Relaxed surfaces of NiCo3Ta2 (R-3m)

Miller indices refer to the conventional cell with roughly a = 4.7 Å, c = 11.6 Å. A slab's termination, or an adsorbate's site, needn't be the most stable one. Unless it was free, the lattice is the bulk crystal's, which may come from another functional.

A (0001) slab (9 Co, 3 Ni and 6 Ta atoms, net moment 9.3 μB), relaxed in r2SCAN with the first 6 atoms held:
18
Lattice="4.7091 0 0 -2.3546 4.0782 0 0 0 25.468" pbc="T T F"
Co 1.177 0.68 11.458
Co 3.532 0.68 11.458
Co 2.355 2.719 11.458
Ta 0 2.719 12.912
Ni 0 0 13.461
Ta 2.355 1.359 14.01
Co -1.168 2.045 7.546
Co 1.168 2.045 7.546
Co 0 4.067 7.546
Ta 0 0 8.772
Ni 2.355 1.359 9.503
Ta 0 2.719 10.008
Co 0 1.373 15.436
Co -1.165 3.392 15.436
Co 1.165 3.392 15.436
Ta 2.355 1.359 16.801
Ni 0 2.719 17.468
Ta 0 0 17.595

A (10-11) slab (9 Co, 3 Ni and 6 Ta atoms, net moment 13.1 μB), relaxed in r2SCAN with the first 6 atoms held:
18
Lattice="4.8428 0 0 -2.5532 4.1151 0 0 0 25.0225" pbc="T T F"
Co -0.132 1.421 11.312
Ni 2.29 1.421 11.312
Co 1.013 3.478 11.312
Ta -1.481 3.519 12.776
Co 1.013 2.131 13.243
Ta 3.507 0.743 13.71
Co -1.26 2.074 7.587
Ni -2.514 4.093 7.603
Co -0.137 4.092 7.587
Ta 1.082 2.093 8.787
Co 3.556 0.716 9.416
Ta -1.335 3.437 9.871
Co 0.997 0.779 15.215
Ni -0.28 2.85 15.196
Co 2.153 2.857 15.215
Ta 3.34 0.836 16.54
Co -1.507 3.533 17.229
Ta 0.958 2.161 17.357

A (10-14) slab (15 Co, 5 Ni and 10 Ta atoms, net moment 23.7 μB), relaxed in r2SCAN with the first 12 atoms held:
30
Lattice="4.7091 0 0 0 6.7549 0 0 0 25.8267" pbc="T T F"
Ta 2.355 0.958 11.041
Ta 0 2.703 11.118
Co 1.177 5.208 11.079
Co 3.532 5.208 11.079
Ni 0 0.189 12.289
Co 2.355 3.566 12.289
Co 1.177 1.925 13.499
Co 3.532 1.925 13.499
Ta 0 4.43 13.46
Ta 2.355 6.175 13.538
Co 0 0.284 14.709
Ni 2.355 3.661 14.709
Co 2.355 3.802 7.509
Ni 0 6.333 7.565
Co 1.177 1.72 8.583
Co 3.532 1.72 8.583
Ta 0 4.107 8.658
Ta 2.355 6.029 8.707
Co 0 0.119 9.866
Ni 2.355 3.45 9.873
Ta 2.355 1.201 15.841
Ta 0 2.848 15.886
Co 1.179 5.384 15.879
Co 3.53 5.384 15.879
Co 2.355 3.803 17.214
Ni 0 0.221 17.287
Ta 0 4.483 18.084
Ta 2.355 6.393 18.078
Co 1.183 2.05 18.17
Co 3.526 2.05 18.17

A (01-15) slab (36 Co, 12 Ni and 24 Ta atoms, net moment 57.3 μB), relaxed in r2SCAN:
72
Lattice="4.7091 0 0 0 15.7811 0 0 0 27.328" pbc="T T F"
Co 2.355 3.105 7.686
Ta 2.355 14.667 8.424
Co 1.165 1.292 8.463
Co 3.544 1.292 8.463
Ni 2.355 5.286 8.472
Ta 0 6.675 8.46
Ni 0 12.873 8.519
Co 1.123 9.32 8.572
Co 3.586 9.32 8.572
Ta 0 3.745 8.699
Ta 2.355 11.734 8.864
Co 2.355 7.509 9.435
Co 0 15.241 9.391
Ta 2.355 3.186 10.295
Ta 0 11.073 10.418
Ni 0 1.695 10.536
Co 1.189 5.702 10.538
Co 3.52 5.702 10.538
Ni 2.355 9.609 10.607
Co 1.168 13.557 10.555
Co 3.541 13.557 10.555
Ta 2.355 0.287 10.791
Ta 0 8.187 10.791
Co 0 3.919 11.54
Co 2.355 11.81 11.607
Ta 2.355 7.548 12.433
Ta 0 15.437 12.371
Co 1.176 2.175 12.615
Co 3.533 2.175 12.615
Ni 0 6.091 12.628
Ni 2.355 14.008 12.614
Co 1.175 10.042 12.658
Co 3.534 10.042 12.658
Ta 2.355 4.656 12.827
Ta 0 12.564 12.879
Co 2.355 0.419 13.652
Co 0 8.281 13.676
Ta 2.355 11.917 14.449
Ta 0 4.044 14.501
Ni 2.355 2.609 14.699
Co 1.178 6.525 14.713
Co 3.531 6.525 14.713
Ni 0 10.472 14.714
Co 1.18 14.438 14.67
Co 3.529 14.438 14.67
Ta 0 1.151 14.895
Ta 2.355 9.044 14.957
Co 0 12.671 15.721
Co 2.355 4.781 15.788
Ta 2.355 0.513 16.537
Ta 0 8.413 16.537
Ni 0 14.872 16.721
Co 1.166 2.998 16.79
Co 3.543 2.998 16.79
Ni 2.355 7.005 16.792
Co 1.187 10.924 16.773
Co 3.523 10.924 16.773
Ta 2.355 13.408 16.91
Ta 0 5.514 17.033
Co 0 1.191 17.893
Co 2.355 9.24 17.937
Ta 0 12.747 18.464
Ta 2.355 4.954 18.629
Ni 2.355 11.608 18.809
Co 1.232 15.161 18.756
Co 3.477 15.161 18.756
Ta 2.355 2.024 18.867
Ni 0 3.414 18.856
Co 1.19 7.408 18.865
Co 3.519 7.408 18.865
Ta 0 9.814 18.904
Co 0 5.595 19.642

A (01-12) slab (24 Co, 8 Ni and 16 Ta atoms, net moment 37.8 μB), relaxed in r2SCAN with the first 14 atoms held:
48
Lattice="6.7549 0 0 -0.189 6.7523 0 0 0 28.3995" pbc="T T F"
Ta 2.325 1.023 12.458
Ta 5.608 4.399 12.458
Co 4.83 0.23 13.329
Co 6.471 1.918 13.329
Co 1.358 3.606 13.329
Co 2.999 5.294 13.329
Ta 3.862 2.813 14.2
Ta 0.39 6.189 14.2
Ni 3.094 0.276 15.016
Co 1.358 1.964 15.016
Ni 6.377 3.652 15.016
Co 4.641 5.34 15.016
Ta 5.608 1.115 15.833
Ta 2.136 4.491 15.833
Ta 4.022 2.657 7.863
Ni 3.412 0.194 8.34
Ni 6.467 3.337 8.34
Co 1.56 1.948 8.372
Co 4.662 5.138 8.372
Ta 2.111 4.516 9.042
Ta 5.885 0.846 9.115
Co 1.538 0.152 9.881
Co 6.457 5.211 9.881
Co 3.169 1.854 10.014
Co 4.801 3.533 10.014
Ta 0.604 2.732 10.81
Ta 3.852 6.072 10.81
Ni 6.563 0.186 11.613
Co 1.351 5.254 11.633
Co 4.836 1.866 11.665
Ni 3.078 3.576 11.655
Co 1.362 0.341 16.699
Co 3.004 2.017 16.713
Co 4.634 3.693 16.713
Co 6.263 5.381 16.699
Ta 0.368 2.908 17.603
Ta 3.67 6.303 17.603
Ni 6.358 0.386 18.339
Ni 2.894 3.754 18.425
Co 1.164 5.436 18.362
Co 4.644 2.052 18.454
Ta 2.244 1.358 19.245
Ta 5.272 4.471 19.245
Co 4.676 0.346 20.081
Co 6.35 2.069 20.081
Co 1.069 3.798 20.057
Co 2.799 5.577 20.057
Ta 0.266 6.31 20.462

A (11-23) slab (36 Co, 12 Ni and 24 Ta atoms, net moment 57.9 μB), relaxed in r2SCAN:
72
Lattice="4.8428 0 0 -0.2637 15.657 0 0 0 27.0807" pbc="T T F"
Co 3.571 1.722 7.717
Ta 3.45 5.965 8.434
Co 1.034 7.804 8.447
Ta 0.873 13.853 8.428
Co 3.283 15.237 8.381
Ni 2.313 3.572 8.515
Co 4.734 3.598 8.458
Co 2.086 11.234 8.6
Ni 4.614 11.29 8.554
Ta 1.082 1.115 8.707
Ta 3.411 8.933 8.835
Co 0.995 5.441 9.35
Co 3.287 13.129 9.366
Ta 3.508 1.794 10.222
Ta 0.974 9.648 10.273
Co 2.142 7.169 10.441
Ni 4.574 7.175 10.45
Co 4.436 14.968 10.445
Co 0.993 3.266 10.477
Co 3.316 11.078 10.537
Ni 2.029 14.963 10.452
Ta 3.37 4.653 10.806
Ta 0.834 12.5 10.824
Co 1.021 1.117 11.469
Co 3.302 8.949 11.508
Ta 0.964 5.402 12.213
Ta 3.262 13.245 12.242
Co 2.148 2.898 12.52
Ni 4.579 2.898 12.526
Co 3.303 6.818 12.496
Co 0.757 14.661 12.519
Ni 2.028 10.742 12.561
Co 4.447 10.743 12.56
Ta 3.361 0.431 12.803
Ta 0.809 8.259 12.815
Co 3.3 4.69 13.53
Co 0.752 12.537 13.55
Ta 0.954 1.139 14.278
Ta 3.243 8.968 14.266
Ni 2.024 6.486 14.52
Co 4.448 6.485 14.521
Co 3.295 2.567 14.562
Co 0.749 10.409 14.585
Co 1.904 14.33 14.561
Ni 4.316 14.33 14.555
Ta 0.789 3.982 14.838
Ta 3.088 11.826 14.868
Co 3.295 0.454 15.612
Co 0.75 8.278 15.573
Ta 3.218 4.728 16.256
Ta 0.682 12.574 16.274
Co 0.735 6.15 16.544
Ni 2.022 2.264 16.629
Co 4.459 2.259 16.636
Co 1.91 10.058 16.64
Ni 4.321 10.052 16.631
Co 3.059 13.961 16.604
Ta 3.077 7.58 16.807
Ta 0.544 15.434 16.859
Co 0.765 4.099 17.714
Co 3.057 11.787 17.731
Ta 0.641 8.295 18.245
Ta 3.233 0.456 18.373
Ni 4.281 5.938 18.526
Co 1.966 5.994 18.48
Co 3.018 9.423 18.634
Ta 0.601 11.262 18.647
Co 4.161 13.629 18.623
Ni 1.739 13.656 18.566
Co 0.769 1.99 18.7
Ta 3.179 3.374 18.653
Co 0.48 15.506 19.364

A (02-21) slab (36 Co, 12 Ni and 24 Ta atoms, net moment 60.8 μB), relaxed in r2SCAN:
72
Lattice="4.7091 0 0 0 16.2593 0 0 0 26.9624" pbc="T T F"
Ni 0 16.219 7.647
Co 2.355 6.176 8.433
Co 0 14.071 8.429
Co 1.146 1.848 8.488
Co 3.563 1.848 8.488
Ta 0 4.38 8.457
Co 1.229 9.877 8.534
Co 3.481 9.877 8.534
Ta 2.355 12.616 8.459
Ta 2.355 15.565 8.657
Ta 0 7.362 8.805
Ni 2.355 3.773 9.325
Ni 0 11.824 9.35
Ta 0 0.074 10.253
Ta 2.355 8.201 10.288
Co 2.355 1.551 10.446
Co 1.18 5.597 10.414
Co 3.529 5.597 10.414
Co 1.172 13.715 10.424
Co 3.537 13.715 10.424
Co 0 9.669 10.476
Ta 2.355 11.081 10.742
Ta 0 2.953 10.777
Ni 2.355 15.586 11.421
Ni 0 7.455 11.456
Ta 2.355 3.831 12.204
Ta 0 11.954 12.219
Co 1.182 1.177 12.479
Co 3.527 1.177 12.479
Co 0 5.251 12.462
Co 1.175 9.312 12.501
Co 3.534 9.312 12.501
Co 2.355 13.393 12.478
Ta 2.355 6.668 12.733
Ta 0 14.8 12.736
Ni 0 3.035 13.488
Ni 2.355 11.178 13.474
Ta 0 7.545 14.229
Ta 2.355 15.673 14.227
Co 0 0.821 14.484
Co 1.18 4.901 14.462
Co 3.529 4.901 14.462
Co 2.355 8.962 14.501
Co 1.172 13.036 14.484
Co 3.537 13.036 14.484
Ta 2.355 2.259 14.744
Ta 0 10.382 14.759
Ni 2.355 6.759 15.507
Ni 0 14.887 15.541
Ta 0 3.132 16.221
Ta 2.355 11.261 16.186
Co 1.182 0.498 16.538
Co 3.527 0.498 16.538
Co 2.355 4.545 16.486
Co 1.174 8.617 16.548
Co 3.535 8.617 16.548
Co 0 12.662 16.517
Ta 0 6.013 16.675
Ta 2.355 14.139 16.709
Ni 2.355 2.39 17.613
Ni 0 10.441 17.638
Ta 2.355 6.852 18.157
Ta 0 14.908 18.306
Co 1.126 4.337 18.428
Co 3.583 4.337 18.428
Co 2.355 0.142 18.534
Ta 0 1.597 18.503
Co 0 8.038 18.53
Ta 2.355 9.833 18.505
Co 1.208 12.365 18.474
Co 3.501 12.365 18.474
Ni 2.355 14.254 19.315

A (20-25) slab (42 Co, 14 Ni and 28 Ta atoms, net moment 63.1 μB), relaxed in r2SCAN:
84
Lattice="4.7091 0 0 0 21.0184 0 0 0 25.7864" pbc="T T F"
Ni 0 20.684 7.685
Ta 2.355 15.136 7.948
Ta 0 4.415 8.1
Co 2.355 18.189 8.112
Co 0 7.498 8.227
Co 1.186 1.938 8.333
Co 3.523 1.938 8.333
Co 1.181 12.566 8.388
Co 3.528 12.566 8.388
Ni 0 14.583 8.825
Ta 0 9.971 8.937
Ta 2.355 20.623 8.868
Ni 2.355 3.9 9.046
Ta 2.355 8.137 9.239
Ta 0 18.753 9.226
Co 2.355 10.959 9.612
Co 1.194 16.505 9.635
Co 3.515 16.505 9.635
Co 1.174 5.893 9.753
Co 3.536 5.893 9.753
Co 0 0.667 9.852
Ta 2.355 13.904 10.334
Ta 0 3.429 10.579
Ni 0 7.814 10.606
Ni 2.355 18.411 10.556
Ta 0 12.221 10.671
Ta 2.355 1.756 10.801
Co 0 15.129 11.213
Co 1.181 9.794 11.297
Co 3.528 9.794 11.297
Co 2.355 4.59 11.407
Co 1.181 20.357 11.36
Co 3.529 20.357 11.36
Ta 2.355 7.398 11.974
Ni 2.355 11.78 12.005
Ta 0 17.935 11.951
Ni 0 1.285 12.21
Ta 2.355 16.195 12.163
Ta 0 5.714 12.34
Co 1.178 13.778 12.78
Co 3.531 13.778 12.78
Co 0 8.521 12.893
Co 2.355 19.03 12.893
Co 1.178 3.264 13.007
Co 3.531 3.264 13.007
Ta 0 11.327 13.446
Ta 2.355 0.846 13.623
Ni 0 15.757 13.576
Ni 2.355 5.261 13.781
Ta 2.355 9.644 13.812
Ta 0 20.125 13.836
Co 2.355 12.451 14.379
Co 1.181 17.702 14.426
Co 3.529 17.702 14.426
Co 1.181 7.247 14.489
Co 3.528 7.247 14.489
Co 0 1.913 14.573
Ta 2.355 15.285 14.986
Ta 0 4.82 15.116
Ni 0 9.228 15.181
Ta 0 13.612 15.208
Ni 2.355 19.649 15.231
Ta 2.355 3.137 15.452
Co 0 16.375 15.935
Co 1.174 11.148 16.033
Co 3.536 11.148 16.033
Co 1.194 0.536 16.151
Co 3.515 0.536 16.151
Co 2.355 6.082 16.174
Ta 2.355 8.904 16.547
Ta 0 19.306 16.561
Ni 2.355 13.141 16.74
Ta 0 7.07 16.85
Ta 2.355 17.436 16.918
Ni 0 2.458 16.961
Co 1.181 4.475 17.398
Co 3.528 4.475 17.398
Co 1.186 15.103 17.454
Co 3.523 15.103 17.454
Co 0 9.543 17.559
Ta 0 12.626 17.686
Co 2.355 19.871 17.674
Ta 2.355 1.906 17.838
Ni 0 17.375 18.102

A (10-17) slab (42 Co, 14 Ni and 28 Ta atoms, net moment 65.3 μB), relaxed in r2SCAN:
84
Lattice="4.7091 0 0 0 20.6506 0 0 0 25.9802" pbc="T T F"
Co 2.355 2.703 7.649
Ta 0 8.233 7.943
Ta 2.355 18.714 8.069
Ni 0 5.241 8.231
Co 1.181 0.495 8.338
Co 3.528 0.495 8.338
Ni 2.355 15.771 8.349
Co 1.184 10.762 8.394
Co 3.525 10.762 8.394
Ta 0 2.779 8.849
Co 2.355 8.811 8.892
Ta 2.355 13.261 8.97
Co 0 19.292 9.075
Ta 2.355 4.608 9.284
Ta 0 15.115 9.371
Ni 0 12.443 9.59
Co 1.182 6.912 9.693
Co 3.527 6.912 9.693
Ni 2.355 1.861 9.91
Co 1.176 17.395 9.851
Co 3.533 17.395 9.851
Ta 0 9.471 10.341
Ta 2.355 19.87 10.531
Co 0 5.11 10.614
Co 2.355 15.553 10.677
Ta 2.355 11.08 10.775
Ta 0 0.844 11.001
Ni 2.355 8.349 11.283
Co 1.175 3.254 11.442
Co 3.534 3.254 11.442
Co 1.176 13.625 11.359
Co 3.533 13.625 11.359
Ni 0 18.763 11.486
Ta 2.355 5.667 11.959
Co 0 11.695 12.052
Ta 0 16.09 12.067
Co 2.355 1.403 12.296
Ta 0 7.341 12.309
Ta 2.355 17.718 12.534
Co 1.175 9.81 12.877
Co 3.534 9.81 12.877
Ni 0 4.666 12.99
Ni 2.355 14.992 12.99
Co 1.175 20.174 13.103
Co 3.534 20.174 13.103
Ta 2.355 12.266 13.447
Ta 0 1.992 13.671
Co 2.355 7.929 13.684
Ta 0 13.894 13.913
Co 0 18.288 13.929
Ta 2.355 3.666 14.021
Co 1.175 6.079 14.538
Co 3.534 6.079 14.538
Ni 0 11.22 14.494
Co 1.176 16.359 14.621
Co 3.533 16.359 14.621
Ni 2.355 0.984 14.697
Ta 0 8.489 14.979
Ta 2.355 18.903 15.205
Co 2.355 14.431 15.303
Co 0 4.223 15.367
Ta 2.355 10.114 15.449
Ta 0 20.513 15.639
Ni 2.355 7.471 16.07
Co 1.176 12.589 16.129
Co 3.533 12.589 16.129
Co 1.182 2.42 16.288
Co 3.527 2.42 16.288
Ni 0 17.54 16.39
Ta 0 14.869 16.609
Ta 2.355 4.725 16.696
Co 0 10.691 16.905
Ta 2.355 16.722 17.01
Co 2.355 0.522 17.088
Ta 0 6.553 17.131
Co 1.181 8.837 17.643
Co 3.528 8.837 17.643
Ni 2.355 14.212 17.631
Co 1.184 19.222 17.586
Co 3.525 19.222 17.586
Ni 0 4.091 17.749
Ta 2.355 11.27 17.911
Ta 0 1.1 18.038
Co 2.355 6.63 18.331

A (11-26) slab (42 Co, 14 Ni and 28 Ta atoms, net moment 62.8 μB), relaxed in r2SCAN:
84
Lattice="8.1564 0 0 -2.7188 12.3672 0 0 0 25.582" pbc="T T F"
Co 6.159 5.262 7.509
Co 2.129 4.914 7.65
Ta 4.037 6.657 8.063
Ta 1.345 0.749 8.254
Co 4.146 3.983 8.251
Ni 1.14 6.922 8.271
Ni 6.781 0.45 8.363
Co -1.557 10.22 8.488
Ta 4.224 1.327 8.731
Ta -1.398 7.389 8.701
Co 2.098 3.03 8.926
Co 6.156 3.043 8.892
Co 4.68 9.185 8.93
Co 0.577 9.234 8.986
Ta -0.037 4.747 9.266
Ta 2.613 10.928 9.373
Ni 0.11 11.518 9.528
Co -0.043 2.145 9.694
Co 2.627 8.289 9.657
Ni 5.451 5.212 9.795
Ta 2.648 5.526 10.178
Ta 5.356 11.686 10.228
Co 2.03 1.229 10.54
Co 6.102 1.251 10.5
Co 0.645 7.397 10.515
Co 4.72 7.418 10.506
Ta 4.072 3.075 10.875
Ta -1.308 9.251 10.88
Ni 1.347 3.413 11.231
Co 4.08 0.317 11.251
Co -1.367 6.51 11.277
Ni 4.046 9.576 11.257
Ta 6.815 3.772 11.68
Ta 1.381 9.928 11.718
Co 0.653 5.588 12.027
Co 4.744 5.618 12.045
Co -0.67 11.752 11.988
Co 3.388 11.789 12.017
Ta 0.033 1.258 12.39
Ta 2.713 7.426 12.379
Ni 5.445 1.62 12.777
Co 2.719 4.7 12.791
Ni -0.007 7.781 12.805
Co 5.438 10.884 12.791
Ta 2.725 1.975 13.203
Ta 5.404 8.142 13.192
Co 0.693 3.783 13.537
Co 4.785 3.812 13.555
Co -0.67 9.979 13.565
Co 3.389 10.015 13.594
Ta 6.779 5.628 13.902
Ta 1.338 11.84 13.864
Co 6.805 2.89 14.305
Co 1.357 9.084 14.331
Ni -1.328 12.192 14.325
Ni 4.091 5.988 14.351
Ta 6.746 0.15 14.702
Ta 1.365 6.325 14.707
Co 3.407 8.172 15.042
Co 0.718 1.982 15.076
Co 4.792 2.004 15.067
Co -0.664 8.149 15.082
Ta 2.789 3.874 15.404
Ta 5.519 10.082 15.354
Ni -0.013 4.188 15.787
Co 2.81 1.111 15.925
Co 5.481 7.256 15.888
Ni 2.609 10.25 16.054
Ta 0.106 10.84 16.209
Ta 5.475 4.653 16.316
Co 4.861 0.166 16.596
Co 0.758 0.216 16.652
Co -0.719 6.358 16.69
Co 3.34 6.37 16.656
Ta 6.836 2.011 16.881
Ta 1.213 8.074 16.851
Co 4.276 11.547 17.094
Ni -1.343 8.95 17.219
Ni 4.298 2.479 17.311
Co 1.292 5.417 17.331
Ta 4.093 8.652 17.328
Ta 1.401 2.743 17.519
Co 3.308 4.487 17.932
Co -0.721 4.139 18.073
